Relaxed structures from a DFT study of gaseous BClBr; name: bromochloroboron

They can include metastable forms and fragments. An ion may have rearranged or come apart. Learned potentials proposed many of the starting structures.

The neutral form of BClBr (1 B, 1 Br and 1 Cl atoms, doublet), relaxed in ωB97X-D3(BJ):
3
pbc="F F F"
B -0.473 0.275 0.085
Cl 0.241 0.66 -1.43
Br 0.232 -0.935 1.345

The cation of BClBr (1 B, 1 Br and 1 Cl atoms, charge +1, singlet), relaxed in ωB97X-D3(BJ):
3
pbc="F F F"
B 0 0.024 -0.042
Cl 0.021 0.823 -1.443
Br -0.021 -0.847 1.485

The anion of BClBr (1 B, 1 Br and 1 Cl atoms, charge -1, singlet), relaxed in ωB97X-D3(BJ):
3
pbc="F F F"
B -0.354 0.239 0.72
Cl 1.259 0.93 0.062
Br -0.905 -1.168 -0.782
